Relaxed structures from a DFT study of an O vacancy near the interface of amorphous SiO2 on amorphous InGaZnO4

They can include metastable forms and reference structures, such as a clean host or a free molecule. Learned potentials proposed many of the starting structures, and made any amorphous part.

A periodic cell (Ga20In20O149Si35Zn20, charge +1, net moment 1 μB), relaxed in HSE06:
244
Lattice="11 0 0 0 11 0 0 0 26.3236" pbc="T T T"
O 4.861 10.208 0.042
Si 9.59 10.211 0.111
O 6.502 4.422 0.164
O 6.949 1.717 0.299
O 4.559 2.645 0.261
O 7.976 10.077 0.418
O 10.17 0.683 0.49
O 1.544 7.438 0.547
Zn 8.896 2.147 0.601
Zn 0.215 5.931 0.614
O 2.036 2.551 0.696
Ga 6.393 0.028 0.778
O 2.163 10.412 0.77
O 9.306 6.22 1.031
O 6.569 7.685 1.006
O 10.274 9.113 1.091
In 5.51 5.931 1.348
In 1.031 0.9 1.612
In 8.541 7.981 1.609
Ga 0.98 8.655 1.998
O 8.88 3.287 2.135
Zn 2.406 3.897 2.186
O 0.695 4.819 2.213
O 3.827 5.334 2.436
O 6.072 10.724 2.519
O 2.693 8.574 2.849
Zn 4.547 9.466 2.787
Ga 10.438 3.668 2.959
O 5.803 2.737 3.135
O 0.673 10.341 3.075
O 0.351 2.081 3.179
O 10.986 7.526 3.161
O 6.324 5.531 3.251
O 3.54 0.058 3.425
Zn 7.668 2.675 3.49
O 8.116 8.642 3.471
Ga 4.889 4.257 3.687
Zn 3.485 7.002 3.703
O 3.181 3.122 3.761
Zn 7.509 10.384 3.866
Zn 0.628 5.909 4.024
In 5.116 1.101 4.13
Ga 2.19 10.086 4.139
O 8.519 1.003 4.193
Zn 6.688 7.213 4.226
O 5.022 8.186 4.263
In 10.597 0.708 4.644
O 10.225 4.502 4.616
In 9.77 8.129 4.745
O 2.31 6.149 4.963
Ga 2.589 2.256 5.247
O 8.224 6.85 5.33
O 1.668 0.664 5.399
O 6.285 10.838 5.354
O 7.23 3.173 5.513
O 4.766 4.692 5.499
O 10.178 9.911 5.603
In 8.265 4.919 5.697
O 2.37 9.097 5.658
O 4.29 1.891 5.947
Zn 5.206 9.21 6.024
O 0.043 7.06 6.136
O 10.073 1.899 6.324
Ga 3.14 5.03 6.322
In 7.932 1.249 6.364
O 1.877 3.578 6.413
Zn 10.87 3.681 6.415
Ga 1.8 7.563 6.484
Ga 5.594 3.526 6.747
O 6.259 7.987 7.155
In 2.045 10.486 7.279
O 9.519 4.881 7.378
O 2.92 6.443 7.435
Zn 10.019 9.873 7.532
O 4.247 10.124 7.516
O 6.166 1.86 7.599
O 6.713 4.886 7.607
Ga 4.559 0.934 7.695
Ga 10.17 6.638 7.721
O 8.145 10.628 7.676
O 4.039 3.936 7.936
Ga 7.532 8.925 8.02
O 9.225 8.134 8.15
O 2.786 1.265 8.18
O 1.539 8.611 8.198
Zn 10.367 1.645 8.37
Ga 2.409 3.029 8.438
O 0.32 10.977 8.394
O 8.518 2.268 8.478
Zn 5.809 6.637 8.477
Ga 7.948 4.023 8.726
O 0.564 3.224 8.793
O 0.439 6.121 8.934
Ga 6.881 1.455 9.389
In 2.35 6.994 9.424
O 4.383 7.632 9.539
O 5.094 0.679 9.639
O 6.899 9.096 9.749
Ga 10.806 4.605 9.762
In 4.8 9.601 9.773
O 6.622 3.288 9.947
Zn 4.827 4.058 9.876
O 8.978 4.909 9.983
Zn 0.925 9.633 9.986
O 3.126 3.004 10.248
O 6.338 6.12 10.442
O 3.53 5.545 10.591
O 2.886 10.126 10.729
O 10.343 10.388 10.85
O 7.696 0.74 10.868
In 3.144 1.117 11.009
In 8.391 9.733 11.014
O 1.426 8.006 11.12
Ga 7.966 5.85 11.281
Ga 4.816 6.719 11.344
O 0.575 4.946 11.396
O 9.794 2.529 11.464
Zn 2.408 4.266 11.55
O 9.018 7.283 11.709
Ga 10.616 0.917 11.88
In 7.763 2.636 11.863
O 1.309 1.611 12.012
O 4.79 8.488 12.072
O 5.741 2.496 12.364
In 0.181 6.899 12.375
O 7.616 4.621 12.602
Zn 10.594 3.832 12.678
In 2.734 8.91 12.748
O 7.632 9.493 12.919
O 3.637 1.12 13.065
O 4.618 5.706 13.081
O 9.963 0.04 13.428
O 2.239 6.85 13.399
Si 5.144 1.526 13.545
O 2.518 4.16 13.481
Zn 8.567 7.887 13.586
Ga 5.795 9.18 13.553
O 5.955 0.124 13.677
O 10.247 5.504 13.664
O 10.463 8.385 13.713
O 1.416 10.145 13.754
Zn 7.932 0.194 13.901
In 5.987 4.211 13.924
Si 3.171 5.617 13.905
In 1.958 2.055 14.02
O 8.27 2.097 14.053
O 10.905 2.676 14.188
Si 10.887 9.88 14.152
O 6.683 7.718 14.402
O 4.122 9.195 14.528
O 5.144 2.523 14.787
Si 9.514 2.549 15.017
Si 9.801 5.455 15.213
O 8.702 6.648 15.443
O 3.498 5.638 15.485
O 9.147 4.028 15.575
O 6.422 5.278 15.553
Si 7.049 6.713 15.634
O 10.421 10.025 15.714
O 2.157 1.99 15.988
O 0.106 5.694 16.114
Si 4.098 9.662 16.093
O 9.765 1.541 16.248
O 5.43 10.553 16.295
O 7.94 10.766 16.432
O 2.797 10.496 16.521
Si 9.55 10.996 16.657
Si 3.661 5.096 17.005
O 6.697 7.4 17.046
O 4.449 3.712 17.054
O 4.255 8.424 17.102
Si 6.56 0.158 17.246
Si 2.518 0.977 17.152
O 6.354 1.751 17.411
O 2.163 4.939 17.608
Si 0.652 5.493 17.604
Si 5.006 2.506 17.938
Si 5.306 7.472 17.87
O 3.829 1.403 18.024
O 4.521 6.077 17.968
O 1.309 0.887 18.219
O 9.947 10.738 18.187
O 0.614 6.961 18.283
O 10.682 4.501 18.434
O 6.545 10.491 18.721
Si 10.954 0.687 19.035
O 10.126 2.054 19.267
O 5.771 8.043 19.32
O 5.4 3.096 19.403
O 2.632 8.092 19.582
Si 10.418 3.562 19.712
Si 1.196 7.354 19.716
Si 5.915 9.566 19.877
O 4.394 9.949 20.3
O 3.171 4.03 20.423
O 0.288 0.024 20.457
O 0.2 8.379 20.466
Si 4.749 3.863 20.642
O 9.198 4.146 20.614
O 1.384 6.024 20.606
O 0.708 3.498 20.675
Si 3.361 8.831 20.827
O 5.318 5.369 20.867
Si 1.819 4.559 21.096
O 6.771 9.697 21.233
Si 0.642 9.705 21.289
O 4.052 7.666 21.73
O 2.214 9.596 21.667
O 5.009 3.023 22
Si 5.032 6.427 22.047
Si 8.841 3.991 22.172
O 7.622 2.958 22.332
O 6.463 7.051 22.422
O 6.105 0.801 22.737
O 1.978 4.644 22.699
O 10.858 9.757 22.674
Si 6.794 10.343 22.725
Si 6.21 2.391 22.855
O 8.457 5.412 22.86
O 10.134 3.501 23.025
O 8.905 8.021 23.05
O 8.368 10.599 23.044
Si 7.825 6.845 23.227
O 4.392 5.603 23.322
Si 9.478 9.499 23.406
Si 2.96 5.064 23.887
O 6.139 9.43 23.866
O 6.025 2.849 24.402
Si 10.423 3.626 24.616
O 2.325 6.323 24.698
O 3.041 3.72 24.822
O 7.41 6.774 24.811
O 9.855 9.678 24.96
O 2.945 9.011 25.119
O 3.135 0.915 25.2
O 10.63 5.123 25.215
O 8.969 3.26 25.345
In 5.881 8.282 25.463
Si 2.736 7.49 25.745
Si 3.134 2.443 25.821
In 8.404 5.239 25.85
Si 3.259 10.426 25.914
Si 6.034 2.933 25.998
O 4.263 7.108 26.228

A periodic cell (Ga20In20O149Si35Zn20), relaxed in HSE06:
244
Lattice="11 0 0 0 11 0 0 0 26.3236" pbc="T T T"
O 4.89 10.293 0.012
O 6.478 4.41 0.226
O 7.69 9.819 0.208
O 7.11 1.76 0.275
O 4.667 2.524 0.27
Si 9.361 10.049 0.267
Zn 9.318 2.08 0.415
O 1.548 7.489 0.518
Zn 0.341 5.795 0.567
Ga 6.436 0.105 0.729
O 2.217 2.637 0.822
O 2.299 10.536 0.858
In 5.368 5.953 1.04
O 9.421 5.988 0.958
O 9.6 0.365 1.091
O 10.076 8.845 1.108
O 6.624 7.524 1.165
In 8.609 7.543 1.89
O 9.072 3.228 1.988
Ga 0.893 8.623 1.969
In 1.91 1.02 2.218
Zn 2.675 3.967 2.309
O 0.915 4.797 2.3
O 6.062 10.794 2.479
O 4.247 5.249 2.612
Zn 4.606 9.392 2.72
Ga 10.599 3.6 2.876
O 2.695 8.429 2.853
Zn 7.853 2.318 3.094
O 5.993 2.76 3.148
O 0.746 10.227 3.103
O 10.919 7.446 3.152
O 0.41 2.009 3.296
O 3.513 10.91 3.408
O 3.086 2.515 3.535
O 8.129 8.533 3.643
Ga 5.522 4.404 3.8
Zn 3.606 6.978 3.807
Zn 7.414 10.29 3.846
O 6.934 5.568 3.879
Zn 0.674 5.884 4.047
In 5.033 1.17 4.059
O 8.512 0.872 4.204
Ga 2.214 9.827 4.169
O 5.102 8.175 4.254
O 10.247 4.452 4.531
In 10.595 0.599 4.611
Zn 6.8 7.364 4.826
In 9.877 8.148 4.805
O 2.388 6.05 4.929
Ga 2.525 2.144 5.255
O 6.166 10.845 5.28
O 1.682 0.513 5.413
O 4.709 4.52 5.448
In 8.315 4.881 5.376
O 7.178 3.161 5.661
O 2.588 8.966 5.716
O 10.488 9.831 5.698
O 8.523 6.895 5.791
O 4.226 1.816 5.94
Zn 5.045 9.292 5.995
O 0.15 6.963 6.094
In 7.883 1.259 6.335
O 10.06 1.811 6.304
O 1.813 3.52 6.298
Ga 3.111 4.935 6.308
Zn 10.805 3.606 6.359
Ga 1.838 7.508 6.558
Ga 5.603 3.508 6.781
O 6.209 7.949 6.979
O 9.392 4.764 7.289
In 1.976 10.453 7.27
O 2.95 6.35 7.454
Ga 9.979 6.58 7.518
O 8.149 10.522 7.452
O 6.088 1.807 7.643
Zn 10.008 9.826 7.582
O 4.213 10.118 7.586
Ga 4.472 0.937 7.692
O 6.532 4.91 7.721
O 3.947 3.865 7.903
Ga 7.502 8.861 7.9
O 2.704 1.234 8.186
O 9.192 8.107 8.21
O 1.547 8.59 8.19
Zn 10.31 1.62 8.351
Zn 5.697 6.628 8.418
O 8.451 2.228 8.454
Ga 2.346 2.99 8.472
O 0.285 10.952 8.456
Ga 7.931 4.027 8.615
O 0.513 3.221 8.757
O 0.339 6.129 8.783
Ga 6.78 1.485 9.413
In 2.276 6.942 9.417
O 4.332 7.625 9.512
O 6.843 9.13 9.614
O 4.993 0.693 9.712
Ga 10.761 4.652 9.678
Zn 4.796 4.068 9.832
In 4.737 9.6 9.755
O 6.592 3.303 9.945
O 8.931 4.878 9.937
Zn 0.896 9.633 10.01
O 3.088 2.998 10.256
O 6.313 6.164 10.448
O 3.499 5.538 10.578
O 7.646 0.732 10.839
O 2.833 10.111 10.77
In 8.331 9.72 10.92
O 10.295 10.357 10.879
In 3.146 1.108 11.034
O 1.382 7.978 11.092
Ga 7.94 5.836 11.233
O 0.535 4.957 11.329
Ga 4.787 6.723 11.328
O 9.774 2.496 11.462
Zn 2.366 4.267 11.541
O 9.002 7.256 11.688
In 7.747 2.649 11.824
Ga 10.598 0.893 11.89
O 1.293 1.586 12.027
O 4.761 8.492 12.06
O 5.734 2.5 12.367
In 0.138 6.896 12.357
Zn 10.575 3.828 12.637
O 7.621 4.623 12.585
In 2.709 8.908 12.743
O 7.592 9.494 12.836
O 3.627 1.136 13.094
O 4.601 5.707 13.065
O 2.225 6.856 13.38
O 9.947 0.036 13.451
O 2.491 4.172 13.472
Zn 8.533 7.902 13.535
Ga 5.775 9.194 13.534
Si 5.141 1.54 13.557
O 5.952 0.134 13.674
O 10.282 5.487 13.671
O 10.426 8.377 13.709
Zn 7.929 0.201 13.826
O 1.391 10.119 13.771
In 5.992 4.225 13.909
Si 3.158 5.625 13.893
In 1.938 2.067 14.036
O 8.26 2.105 14.04
O 10.892 2.683 14.166
Si 10.86 9.864 14.168
O 6.686 7.757 14.399
O 4.115 9.217 14.528
O 5.151 2.544 14.792
Si 9.505 2.551 15.004
Si 9.808 5.46 15.214
O 8.698 6.646 15.412
O 6.403 5.312 15.531
O 3.491 5.661 15.471
O 9.149 4.031 15.57
Si 7.053 6.737 15.622
O 10.396 10.01 15.729
O 2.126 2.002 16.009
O 0.085 5.727 16.148
Si 4.105 9.695 16.093
O 9.771 1.542 16.232
O 5.425 10.603 16.285
O 2.803 10.523 16.529
O 7.931 10.789 16.463
Si 9.541 0.005 16.667
O 4.438 3.746 17.048
Si 3.669 5.14 16.999
O 6.718 7.424 17.038
O 4.281 8.461 17.104
Si 2.514 0.998 17.175
Si 6.548 0.199 17.255
O 6.347 1.794 17.414
O 2.176 5.011 17.61
Si 0.649 5.516 17.634
Si 5.004 2.553 17.948
Si 5.332 7.51 17.873
O 3.826 1.447 18.035
O 4.546 6.114 17.952
O 9.953 10.752 18.194
O 1.323 0.875 18.259
O 10.734 4.462 18.439
O 0.566 6.96 18.359
O 6.51 10.538 18.727
Si 10.96 0.677 19.07
O 10.152 2.052 19.305
O 5.799 8.081 19.319
O 5.415 3.167 19.397
O 2.592 8.111 19.612
Si 10.471 3.558 19.744
Si 1.169 7.354 19.789
Si 5.915 9.603 19.896
O 4.384 9.955 20.309
O 3.212 4.087 20.443
O 0.262 10.997 20.488
O 9.261 4.185 20.614
O 0.182 8.366 20.568
O 0.765 3.487 20.704
Si 4.794 3.939 20.656
O 1.383 6.023 20.671
Si 3.344 8.849 20.849
O 5.362 5.443 20.879
Si 1.857 4.564 21.151
O 6.789 9.765 21.232
Si 0.628 9.71 21.367
O 4.027 7.679 21.738
O 2.211 9.624 21.696
O 5.084 3.096 22.003
Si 5.051 6.483 22.081
Si 8.888 4.138 22.18
O 7.699 3.066 22.367
O 6.443 7.178 22.456
O 6.166 0.884 22.702
O 2.049 4.62 22.747
O 8.444 5.6 22.693
Si 6.833 10.411 22.732
O 10.884 9.789 22.771
Si 6.289 2.467 22.853
O 8.405 10.683 23.048
O 10.175 3.75 23.073
O 8.889 8.133 23.197
O 4.436 5.621 23.332
Si 7.803 6.95 23.268
Si 9.496 9.609 23.526
Si 2.996 5.124 23.934
O 6.157 9.513 23.864
O 6.119 2.899 24.412
O 2.423 6.472 24.639
Si 10.395 3.73 24.683
O 7.38 6.79 24.848
O 3.2 3.84 24.938
O 2.874 9.156 25.115
O 9.848 9.839 25.075
O 3.129 1.008 25.178
O 10.396 2.255 25.24
O 0.427 4.77 25.288
In 6.175 8.462 25.588
In 8.423 5.064 25.714
Si 2.739 7.634 25.712
Si 3.198 2.501 25.865
Si 3.282 10.534 25.914
Si 6.112 2.909 26.009
O 4.282 7.316 26.23

A periodic cell (Ga20In20O150Si35Zn20), relaxed in r2SCAN:
245
Lattice="11 0 0 0 11 0 0 0 26.3236" pbc="T T T"
O 4.398 2.534 0.069
O 6.498 4.347 0.099
O 4.794 10.195 0.058
Si 9.538 10.174 0.119
O 6.883 1.715 0.272
O 7.905 10.039 0.329
O 1.555 7.406 0.487
O 10.098 0.62 0.601
Zn 8.826 2.087 0.609
Zn 0.268 5.872 0.583
Ga 6.339 0.032 0.74
O 2.07 10.325 0.78
O 2.086 2.529 0.887
O 9.321 6.085 0.944
O 6.52 7.687 1.058
O 10.22 9.04 1.068
In 5.544 5.859 1.268
In 1.01 0.904 1.614
In 8.544 7.831 1.56
Ga 0.992 8.665 1.897
O 8.88 3.271 2.122
Zn 2.468 3.894 2.184
O 0.727 4.815 2.223
O 3.867 5.338 2.429
O 6.064 10.711 2.498
Zn 4.537 9.444 2.693
O 2.696 8.55 2.808
Ga 10.452 3.655 2.927
O 5.803 2.723 3.097
O 0.003 7.516 3.104
O 0.64 10.313 3.084
O 0.369 2.086 3.235
O 6.39 5.502 3.23
O 3.523 0.043 3.383
O 8.122 8.601 3.407
Zn 7.667 2.654 3.451
Zn 3.504 6.981 3.646
Ga 4.932 4.26 3.676
O 3.207 3.162 3.804
Zn 7.516 10.344 3.802
Zn 0.653 5.906 3.96
O 8.508 0.974 4.148
In 5.116 1.075 4.091
Ga 2.192 10.04 4.092
Zn 6.696 7.218 4.175
O 5.024 8.182 4.222
In 10.593 0.67 4.615
O 10.216 4.514 4.584
In 9.783 8.124 4.689
O 2.321 6.138 4.928
Ga 2.579 2.226 5.218
O 8.214 6.875 5.34
O 6.308 10.803 5.327
O 1.671 0.632 5.4
O 7.224 3.145 5.487
O 4.806 4.708 5.489
In 8.248 4.915 5.608
O 2.373 9.064 5.624
O 10.081 9.908 5.62
O 4.285 1.858 5.939
Zn 5.199 9.186 5.97
O 0.038 7.045 6.102
In 7.93 1.195 6.313
O 10.073 1.883 6.294
Zn 10.859 3.672 6.344
Ga 3.15 5.003 6.27
O 1.873 3.553 6.41
Ga 1.805 7.525 6.439
Ga 5.607 3.5 6.719
O 6.236 7.964 7.124
In 2.058 10.464 7.247
O 9.497 4.849 7.335
O 2.925 6.408 7.402
Zn 9.997 9.861 7.549
O 4.256 10.096 7.479
O 6.188 1.832 7.569
O 6.708 4.875 7.589
Ga 4.576 0.909 7.675
Ga 10.147 6.612 7.675
O 8.096 10.633 7.749
O 4.061 3.915 7.912
Ga 7.513 8.887 7.998
O 9.219 8.117 8.149
O 2.802 1.234 8.223
O 1.539 8.586 8.168
Zn 10.392 1.638 8.318
Ga 2.421 3.022 8.403
Zn 5.789 6.577 8.415
O 0.323 10.963 8.366
O 8.553 2.246 8.457
Ga 7.969 4.004 8.675
O 0.579 3.192 8.794
O 0.423 6.097 8.894
Ga 6.954 1.375 9.329
In 2.344 6.955 9.386
O 4.391 7.584 9.49
O 5.133 0.637 9.613
Ga 10.805 4.58 9.735
O 6.902 9 9.746
In 4.819 9.556 9.742
O 6.651 3.234 9.906
Zn 4.867 4.038 9.85
Zn 0.935 9.603 9.926
O 8.978 4.903 9.953
O 3.158 3.007 10.22
O 6.318 6.045 10.413
O 3.509 5.523 10.572
O 2.882 10.085 10.678
O 10.366 10.339 10.815
O 7.729 0.679 10.855
In 3.143 1.091 10.904
In 8.42 9.641 10.985
O 1.423 7.992 11.078
Ga 7.958 5.834 11.249
Ga 4.809 6.689 11.306
O 9.795 2.53 11.408
O 0.578 4.932 11.369
Zn 2.406 4.225 11.525
O 9.005 7.285 11.673
Ga 10.604 0.903 11.798
In 7.754 2.62 11.798
O 1.301 1.601 11.931
O 4.803 8.473 12.014
O 5.726 2.487 12.32
In 0.194 6.884 12.343
Zn 10.588 3.822 12.641
O 7.636 4.606 12.584
In 2.736 8.92 12.688
O 7.649 9.462 12.911
O 3.625 1.06 12.986
O 4.615 5.687 13.051
O 9.961 0.046 13.374
O 2.235 6.844 13.364
Si 5.12 1.492 13.484
O 2.503 4.138 13.455
Ga 5.799 9.157 13.505
O 5.953 0.101 13.614
O 10.259 5.498 13.642
Zn 8.576 7.859 13.574
O 10.473 8.387 13.677
O 1.423 10.178 13.71
Zn 7.933 0.188 13.821
In 5.976 4.168 13.883
Si 3.161 5.6 13.868
In 1.942 1.989 13.96
O 8.246 2.088 14.018
O 10.894 2.662 14.144
Si 10.891 9.892 14.103
O 6.648 7.659 14.329
O 4.111 9.184 14.472
O 5.092 2.474 14.741
Si 9.499 2.541 14.975
Si 9.795 5.446 15.189
O 8.686 6.641 15.398
O 9.128 4.02 15.535
O 6.421 5.228 15.523
O 3.482 5.642 15.453
Si 7.022 6.679 15.578
O 10.457 10.042 15.675
O 2.146 1.999 15.941
Si 4.089 9.649 16.041
O 0.081 5.675 16.121
O 9.76 1.55 16.22
O 5.449 10.502 16.242
O 7.965 10.732 16.371
O 2.804 10.511 16.473
Si 9.568 10.998 16.619
O 4.473 3.705 16.974
Si 3.652 5.07 16.963
O 6.659 7.385 16.979
O 4.212 8.401 17.046
Si 2.527 0.994 17.113
Si 6.582 0.134 17.177
O 6.377 1.731 17.299
O 2.158 4.86 17.567
Si 0.659 5.457 17.602
Si 5.274 7.462 17.82
Si 5.049 2.505 17.858
O 4.494 6.061 17.938
O 3.856 1.413 17.97
O 1.323 0.906 18.193
O 9.96 10.751 18.154
O 0.694 6.936 18.261
O 10.685 4.495 18.468
O 6.583 10.499 18.667
Si 10.974 0.68 19.026
O 10.147 2.043 19.309
O 5.513 3.12 19.292
O 5.771 8.052 19.25
O 2.718 8.069 19.565
Si 1.292 7.309 19.698
Si 10.487 3.548 19.763
Si 5.941 9.571 19.82
O 4.423 9.988 20.231
O 3.294 3.95 20.363
O 0.323 10.96 20.419
O 1.513 5.96 20.55
O 0.282 8.312 20.463
O 0.84 3.436 20.628
Si 4.885 3.87 20.564
O 9.348 4.166 20.751
O 5.374 5.405 20.776
Si 3.438 8.841 20.801
Si 1.955 4.496 21.055
O 6.793 9.652 21.18
Si 0.696 9.657 21.277
O 2.274 9.576 21.645
O 4.219 7.725 21.691
O 5.242 3.038 21.897
Si 5.154 6.441 21.999
Si 9.034 3.902 22.318
O 7.84 2.824 22.397
O 6.639 6.957 22.361
O 2.129 4.598 22.648
O 6.174 0.759 22.698
O 10.909 9.7 22.659
Si 6.826 10.28 22.688
Si 6.356 2.349 22.828
O 8.406 10.492 22.995
O 10.366 3.431 23.092
O 8.548 5.274 23.104
O 9.02 7.92 23.122
O 4.495 5.649 23.27
Si 7.909 6.769 23.31
Si 9.539 9.438 23.417
O 6.144 9.355 23.807
Si 3.042 5.147 23.851
O 6.115 2.841 24.343
O 2.345 6.47 24.496
Si 10.792 3.495 24.676
O 3.166 3.963 24.933
O 7.433 6.739 24.875
O 1.079 2.585 24.962
O 9.9 9.71 24.959
O 2.921 9.038 25.083
O 2.969 0.88 25.186
O 10.833 5.038 25.213
O 9.308 3.093 25.386
In 5.891 8.292 25.481
Si 2.72 2.503 25.659
In 8.508 5.037 25.715
Si 2.738 7.509 25.667
Si 5.878 2.881 25.937
Si 3.177 10.444 25.905
O 4.255 7.088 26.174
